Relaxed structures from a DFT study of F on O's site in a stack of amorphous HfO2 between Ru(0001) electrodes

They can include metastable forms and reference structures, such as a clean host or a free molecule. Learned potentials proposed many of the starting structures, and made any amorphous part.

A periodic cell (FHf43O85Ru75), relaxed in HSE06:
204
Lattice="9.7515 0 0 0.3751 9.7442 0 0.8912 0.2495 27.3937" pbc="T T T"
Ru 4.995 1.621 0.001
Ru 3.001 3.479 0.015
Ru 1.946 8.123 0.044
Ru 9.484 0.322 0.093
Ru 2.334 0.946 0.08
Ru 7.579 2.281 0.081
Ru 0.417 2.824 0.149
Ru 5.79 4.156 0.056
Ru 8.32 4.79 0.101
Ru 9.086 7.376 0.072
Ru 6.465 1.143 2.049
Ru 4.586 3.093 2.043
Ru 2.722 5.062 1.998
Ru 5.338 5.724 2.011
Ru 3.477 7.636 2.022
Ru 6.102 8.29 2.017
Ru 3.848 0.479 2.054
Ru 9.088 1.781 2.144
Ru 9.853 4.397 2.128
Ru 7.955 6.334 2.058
Ru 0.846 6.981 2.051
Ru 8.706 8.922 2.077
Ru 1.611 9.585 2.078
Ru 1.967 2.431 2.158
Ru 7.237 3.711 2.175
Ru 5.701 4.223 4.149
Ru 9.465 0.256 4.215
Ru 2.372 0.9 4.204
Ru 4.985 1.552 4.178
Ru 7.594 2.186 4.21
Ru 0.467 2.867 4.21
Ru 3.091 3.579 4.171
Ru 8.359 4.842 4.201
Ru 1.261 5.5 4.184
Ru 3.856 6.11 4.181
Ru 6.461 6.778 4.18
Ru 9.111 7.419 4.206
Ru 1.959 8.071 4.209
Ru 4.607 8.728 4.182
Ru 7.208 9.367 4.182
Ru 3.833 0.452 6.333
Ru 6.468 1.126 6.319
Ru 9.101 1.771 6.323
Ru 1.986 2.432 6.28
Ru 4.596 3.095 6.26
Ru 7.187 3.729 6.279
Ru 9.847 4.394 6.313
Ru 2.715 5.049 6.311
Ru 5.349 5.69 6.325
Ru 7.972 6.307 6.304
Ru 0.842 6.989 6.348
Ru 3.472 7.639 6.299
Ru 6.06 8.279 6.332
Ru 1.578 9.581 6.333
Ru 8.697 8.935 6.356
Ru 5 1.668 8.312
Ru 7.498 2.252 8.308
Ru 0.587 2.857 8.312
Ru 3.143 3.531 8.252
Ru 5.683 4.128 8.302
Ru 8.359 4.661 8.337
Ru 1.983 8.1 8.334
Ru 9.452 0.203 8.434
Ru 2.316 0.953 8.407
Ru 1.223 5.457 8.418
Ru 6.539 6.808 8.391
Ru 9.041 7.395 8.365
Ru 4.539 8.684 8.402
Ru 7.111 9.426 8.374
Ru 3.816 6.094 8.462
O 1.551 2.111 10.118
O 8.688 3.552 10.241
O 7.676 7.141 10.205
O 6.428 0.299 10.445
O 1.209 5.287 10.585
O 3.649 5.872 10.716
O 9.163 0.23 10.788
Hf 8.854 5.531 10.906
Hf 2.084 7.27 10.875
Hf 5.575 6.376 10.969
Hf 4.449 0.189 11.098
Hf 2.729 3.732 11.099
Hf 9.618 2.103 11.257
O 6.873 4.985 11.482
Hf 8.068 8.776 11.488
O 4.049 2.116 11.586
O 9.884 7.368 11.634
O 2.99 8.992 11.662
O 5.837 8.196 11.79
O 1.177 3.229 12.29
O 3.492 4.182 12.925
O 9.025 4.953 12.923
O 7.895 7.15 13.048
O 5.258 6.11 13.112
O 2.229 7.013 13.132
O 4.476 0.213 13.311
O 9.184 1.791 13.374
O 7.628 9.549 13.388
Hf 7.026 4.909 13.534
Hf 4.384 2.397 13.728
O 6.241 3.128 13.683
Hf 9.978 6.68 13.673
Hf 2.863 9.229 13.748
O 2.307 1.539 13.899
Hf 6.146 8.001 13.897
Hf 0.886 2.906 14.335
Hf 3.469 5.764 14.334
O 10.438 8.746 14.394
O 1.415 4.993 14.469
O 4.205 7.862 14.703
Hf 8.472 0.538 14.833
O 6.759 6.206 15.105
O 4.243 4.149 15.28
O 9.01 3.957 15.522
O 4.383 1.496 15.696
O 9.476 6.673 15.716
O 2.659 9.461 15.825
O 6.428 8.671 15.877
O 9.976 1.52 15.999
O 7.351 1.509 16.21
O 2.408 6.46 16.268
O 1.964 3.28 16.405
Hf 0.803 5.071 16.53
O 8.906 8.917 16.532
Hf 4.586 9.322 16.541
Hf 1.217 8.323 16.587
Hf 7.605 7.07 16.722
Hf 4.041 3.08 16.948
Hf 7.973 3.288 17.136
F 5.567 6.642 17.517
O 7.727 5.289 17.726
O 5.978 3.381 17.75
Hf 1.004 1.917 17.864
O 3.512 8.273 17.88
Hf 7.422 0.231 17.953
O 5.393 0.477 18.052
O 9.902 3.838 18.068
O 10.561 6.49 18.148
O 3.843 4.724 18.175
O 1.073 9.597 18.235
O 3.033 1.728 18.282
O 8.486 1.883 18.529
O 7.497 8.071 18.515
Hf 2.899 6.517 18.586
Hf 5.84 5.093 18.909
Hf 4.382 0.897 19.783
Hf 9.61 5.495 19.993
O 4.332 6.216 20.08
O 8.558 9.745 20.113
O 1.759 4.954 20.188
O 7.261 6.095 20.151
O 2.297 7.604 20.189
Hf 10.696 9.082 20.293
O 8.419 3.906 20.38
O 5.518 8.827 20.426
O 10.378 1.591 20.488
O 9.45 7.46 20.515
O 5.554 4.109 20.647
O 6.149 1.511 20.719
Hf 7.402 8.044 20.707
O 3.209 9.788 20.782
Hf 8.306 1.972 20.882
O 3.643 2.487 20.983
Hf 3.363 4.58 21.353
Hf 3.99 7.836 21.395
Hf 6.987 5.025 21.936
Hf 2.043 1.484 22.131
O 5.944 6.906 22.166
O 8.941 5.592 22.308
O 1.244 9.357 22.286
Hf 5.36 2.416 22.385
O 7.331 3.056 22.503
O 3.032 6.232 22.465
O 2.084 3.49 22.724
O 8.789 1.233 22.816
O 7.724 8.562 22.767
O 4.876 4.279 22.956
O 4.005 1.133 23.075
O 4.068 8.34 23.401
Hf 9.433 9.078 23.641
O 10.433 7.337 23.928
O 7.033 5.391 24.044
Hf 6.269 7.51 24.138
O 1.76 1.332 24.201
Hf 9.185 5.769 24.322
Hf 2.706 6.886 24.347
O 9.436 3.686 24.415
Hf 8.053 2.23 24.468
O 6.047 2.392 24.5
Hf 1.717 3.288 24.811
Hf 3.896 9.941 24.82
Hf 5.438 4.362 25.027
O 1.597 5.364 25.123
O 4.676 6.329 25.077
O 8.057 7.378 25.152
O 8.501 0.398 25.256
O 3.639 3.601 25.326
O 5.696 9.091 25.282
O 2.559 8.572 25.431
Ru 4.729 6.361 27.315
Ru 7.463 7.023 27.309
Ru 2.023 5.663 27.354
Ru 5.516 9.006 27.362
Ru 8.184 9.692 27.367

A periodic cell (Hf43O86Ru75), relaxed in HSE06:
204
Lattice="9.7515 0 0 0.3751 9.7442 0 0.8912 0.2495 27.3937" pbc="T T T"
Ru 4.99 1.618 0.006
Ru 2.985 3.469 0.038
Ru 1.936 8.118 0.048
Ru 9.469 0.319 0.094
Ru 2.302 0.94 0.088
Ru 7.563 2.273 0.089
Ru 5.772 4.151 0.064
Ru 8.305 4.782 0.115
Ru 9.072 7.37 0.069
Ru 0.409 2.816 0.158
Ru 2.704 5.058 2.008
Ru 5.32 5.718 2.023
Ru 3.462 7.631 2.026
Ru 6.085 8.287 2.023
Ru 3.832 0.478 2.061
Ru 6.452 1.135 2.051
Ru 9.077 1.781 2.145
Ru 4.573 3.089 2.05
Ru 9.84 4.391 2.138
Ru 7.941 6.332 2.064
Ru 0.831 6.976 2.053
Ru 8.69 8.918 2.08
Ru 1.594 9.58 2.078
Ru 1.947 2.427 2.171
Ru 7.215 3.707 2.172
Ru 9.447 0.254 4.218
Ru 2.357 0.896 4.21
Ru 4.969 1.548 4.184
Ru 7.577 2.187 4.217
Ru 0.451 2.865 4.22
Ru 3.076 3.576 4.179
Ru 5.686 4.221 4.157
Ru 8.342 4.837 4.204
Ru 1.245 5.498 4.19
Ru 3.841 6.107 4.186
Ru 6.445 6.775 4.184
Ru 9.095 7.421 4.208
Ru 1.944 8.068 4.212
Ru 4.589 8.729 4.185
Ru 7.196 9.366 4.186
Ru 3.818 0.452 6.335
Ru 6.454 1.125 6.322
Ru 9.085 1.77 6.328
Ru 1.97 2.429 6.285
Ru 4.581 3.096 6.268
Ru 7.173 3.731 6.286
Ru 9.831 4.397 6.316
Ru 2.7 5.048 6.317
Ru 5.334 5.688 6.329
Ru 7.959 6.307 6.302
Ru 0.829 6.989 6.348
Ru 3.458 7.639 6.302
Ru 6.046 8.279 6.33
Ru 1.563 9.58 6.335
Ru 8.684 8.936 6.358
Ru 4.988 1.663 8.316
Ru 7.48 2.252 8.312
Ru 0.569 2.861 8.318
Ru 3.127 3.53 8.255
Ru 5.668 4.129 8.308
Ru 8.351 4.66 8.342
Ru 1.972 8.103 8.334
Ru 9.439 0.208 8.438
Ru 2.3 0.95 8.41
Ru 1.213 5.464 8.418
Ru 6.524 6.81 8.383
Ru 9.023 7.396 8.365
Ru 4.523 8.687 8.395
Ru 7.096 9.426 8.372
Ru 3.806 6.096 8.464
O 1.553 2.13 10.111
O 8.716 3.571 10.235
O 7.671 7.15 10.186
O 6.416 0.309 10.423
O 1.212 5.303 10.577
O 3.654 5.885 10.711
O 9.155 0.264 10.769
Hf 8.863 5.557 10.916
Hf 2.087 7.288 10.89
Hf 5.585 6.381 10.976
Hf 4.443 0.209 11.134
Hf 2.739 3.756 11.109
Hf 9.627 2.128 11.278
O 6.887 4.979 11.456
Hf 8.074 8.789 11.472
O 4.051 2.143 11.564
O 9.886 7.394 11.609
O 2.992 9.01 11.662
O 5.842 8.208 11.782
O 1.203 3.241 12.299
O 3.512 4.198 12.917
O 9.044 4.954 12.917
O 7.904 7.142 12.993
O 5.287 6.101 13.085
O 2.214 7.022 13.108
O 4.487 0.258 13.294
O 9.189 1.828 13.373
O 7.638 9.551 13.37
Hf 7.037 4.901 13.511
Hf 4.39 2.425 13.722
O 6.257 3.121 13.659
Hf 9.975 6.688 13.685
Hf 2.841 9.235 13.766
O 2.309 1.54 13.915
Hf 6.17 8.001 13.885
Hf 3.498 5.803 14.325
Hf 0.903 2.93 14.36
O 10.436 8.779 14.356
O 1.458 5.02 14.47
O 4.217 7.873 14.6
Hf 8.459 0.572 14.824
O 6.793 6.203 15.066
O 4.273 4.199 15.278
O 9.06 3.992 15.531
O 4.4 1.566 15.67
O 9.55 6.698 15.711
O 6.384 8.69 15.846
O 2.665 9.376 15.857
O 9.996 1.533 15.997
O 7.379 1.559 16.199
O 2.563 6.514 16.24
O 1.988 3.29 16.377
Hf 0.904 5.127 16.528
Hf 1.093 8.311 16.548
O 8.864 8.957 16.484
Hf 4.622 9.448 16.521
Hf 7.302 7.016 16.845
Hf 4.067 3.148 16.958
Hf 8.018 3.316 17.123
O 5.476 6.556 17.604
O 6.024 3.455 17.676
O 7.842 5.306 17.834
Hf 1.041 1.918 17.858
Hf 7.493 0.256 17.966
O 5.499 0.591 18.015
O 9.968 3.89 18.07
O 0.994 6.56 18.069
O 3.813 8.581 18.104
O 3.06 1.703 18.215
O 1.055 9.584 18.199
O 3.77 4.653 18.286
Hf 3.238 6.691 18.417
O 8.536 1.925 18.53
O 7.519 8.116 18.551
Hf 5.872 5.083 18.942
Hf 4.382 0.803 19.714
Hf 9.612 5.448 19.77
O 4.364 6.179 20.115
O 2.382 7.55 20.066
O 8.618 9.733 20.125
O 7.268 6.086 20.196
Hf 0.997 9.001 20.241
O 1.619 4.839 20.309
O 10.414 1.554 20.448
O 8.456 3.911 20.425
O 9.491 7.396 20.444
O 5.56 8.794 20.46
O 6.162 1.484 20.668
O 5.551 4.07 20.705
Hf 7.454 8.033 20.726
O 3.211 9.728 20.779
Hf 8.337 1.964 20.87
O 3.618 2.439 20.923
Hf 3.313 4.566 21.283
Hf 4.009 7.798 21.39
Hf 7.011 5.019 21.975
Hf 2.037 1.438 22.086
O 5.943 6.876 22.208
O 1.25 9.276 22.249
Hf 5.331 2.413 22.298
O 2.993 6.224 22.447
O 7.31 3.02 22.504
O 8.871 5.658 22.475
O 2.069 3.436 22.723
O 8.875 1.269 22.802
O 7.751 8.555 22.788
O 3.999 1.113 23.035
O 4.785 4.234 22.981
O 4.082 8.312 23.413
Hf 9.459 9.098 23.615
O 6.96 5.336 24.109
O 10.387 7.363 24.083
O 1.745 1.278 24.183
Hf 6.208 7.462 24.167
Hf 2.667 6.874 24.327
Hf 8.014 2.218 24.429
Hf 9.124 5.767 24.423
O 6.01 2.358 24.496
O 9.397 3.671 24.484
Hf 1.686 3.258 24.726
Hf 3.907 9.933 24.782
Hf 5.359 4.296 24.998
O 1.62 5.325 25.133
O 4.619 6.293 25.103
O 8.473 0.401 25.234
O 7.952 7.329 25.246
O 5.681 9.075 25.305
O 3.584 3.487 25.374
O 2.603 8.552 25.445
Ru 4.709 6.343 27.324
Ru 7.439 7.014 27.331
Ru 2.008 5.648 27.359
Ru 5.498 9.004 27.371
Ru 8.163 9.686 27.365
